Relaxed crystal structures

Fe2GeS4 (Pnma), relaxed in r2SCAN:
{"group": "Pnma", "cell": {"a": 12.359, "b": 7.165, "c": 5.914}, "sites": [["Fe", "4a", 0, 0, 0], ["Fe", "4c", 0.2274, 0.25, 0.5088], ["Ge", "4c", 0.4119, 0.25, 0.0801], ["S", "4c", 0.4072, 0.25, 0.7051], ["S", "4c", 0.5757, 0.25, 0.2444], ["S", "8d", 0.3336, 0.006, 0.2501]]}

Fe2GeS4 (P-42m), relaxed in r2SCAN:
{"group": "P-42m", "cell": {"a": 5.274, "c": 5.149}, "sites": [["Fe", "2e", 0.5, 0, 0], ["Ge", "1b", 0.5, 0.5, 0.5], ["S", "4n", 0.2473, 0.2473, 0.2571]]}

Fe2GeS4 (I-4), relaxed in r2SCAN:
{"group": "I-4", "cell": {"a": 5.236, "c": 10.526}, "sites": [["Ge", "2a", 0, 0, 0], ["Fe", "2b", 0, 0, 0.5], ["Fe", "2c", 0, 0.5, 0.25], ["S", "8g", 0.2497, 0.2431, 0.1261]]}

Fe2GeS4 (I-4), relaxed in r2SCANh:
{"group": "I-4", "cell": {"a": 5.256, "c": 10.609}, "sites": [["Ge", "2a", 0, 0, 0], ["Fe", "2b", 0, 0, 0.5], ["Fe", "2c", 0, 0.5, 0.25], ["S", "8g", 0.2476, 0.236, 0.1252]]}

Fe2GeS4 (I-42m), relaxed in r2SCAN:
{"group": "I-42m", "cell": {"a": 5.287, "c": 10.438}, "sites": [["Ge", "2a", 0, 0, 0], ["Fe", "4d", 0, 0.5, 0.25], ["S", "8i", 0.248, 0.248, 0.1218]]}

FeS2 (Pnnm), relaxed in r2SCAN:
{"group": "Pnnm", "cell": {"a": 4.431, "b": 5.401, "c": 3.379}, "sites": [["Fe", "2a", 0, 0, 0], ["S", "4g", 0.2009, 0.3778, 0]]}

FeGeS (Pmn21), relaxed in r2SCAN:
{"group": "Pmn2_1", "cell": {"a": 2.854, "b": 5.105, "c": 5.782}, "sites": [["Fe", "2a", 0, 0.7173, 0], ["Ge", "2a", 0, 0.9287, 0.3594], ["S", "2a", 0, 0.5681, 0.631]]}

Fe7Ge3S13 (Cc), relaxed in r2SCAN:
{"group": "Cc", "cell": {"a": 14.268, "b": 14.356, "c": 10.082, "beta": 90.1}, "sites": [["Fe", "4a", 0, 0.01, 0], ["Fe", "4a", 0.1091, 0.252, 0.8969], ["Fe", "4a", 0.1258, 0.3702, 0.2686], ["Fe", "4a", 0.246, 0.1093, 0.6167], ["Fe", "4a", 0.2463, 0.3907, 0.6167], ["Fe", "4a", 0.3707, 0.1219, 0.2475], ["Fe", "4a", 0.3889, 0.2503, 0.8952], ["Ge", "4a", 0.0022, 0.4924, 0.0089], ["Ge", "4a", 0.1192, 0.1272, 0.2607], ["Ge", "4a", 0.3741, 0.3755, 0.2476], ["S", "4a", 0.0043, 0.3678, 0.4141], ["S", "4a", 0.0075, 0.3729, 0.8641], ["S", "4a", 0.0148, 0.1258, 0.8462], ["S", "4a", 0.0944, 0.2497, 0.1298], ["S", "4a", 0.1353, 0.491, 0.1273], ["S", "4a", 0.1366, 0.0111, 0.1145], ["S", "4a", 0.2479, 0.1235, 0.3904], ["S", "4a", 0.2483, 0.2524, 0.7539], ["S", "4a", 0.2574, 0.36, 0.3941], ["S", "4a", 0.3475, 0.251, 0.1164], ["S", "4a", 0.3727, 0.49, 0.6359], ["S", "4a", 0.3807, 0.0218, 0.6488], ["S", "4a", 0.4912, 0.3733, 0.8894]]}
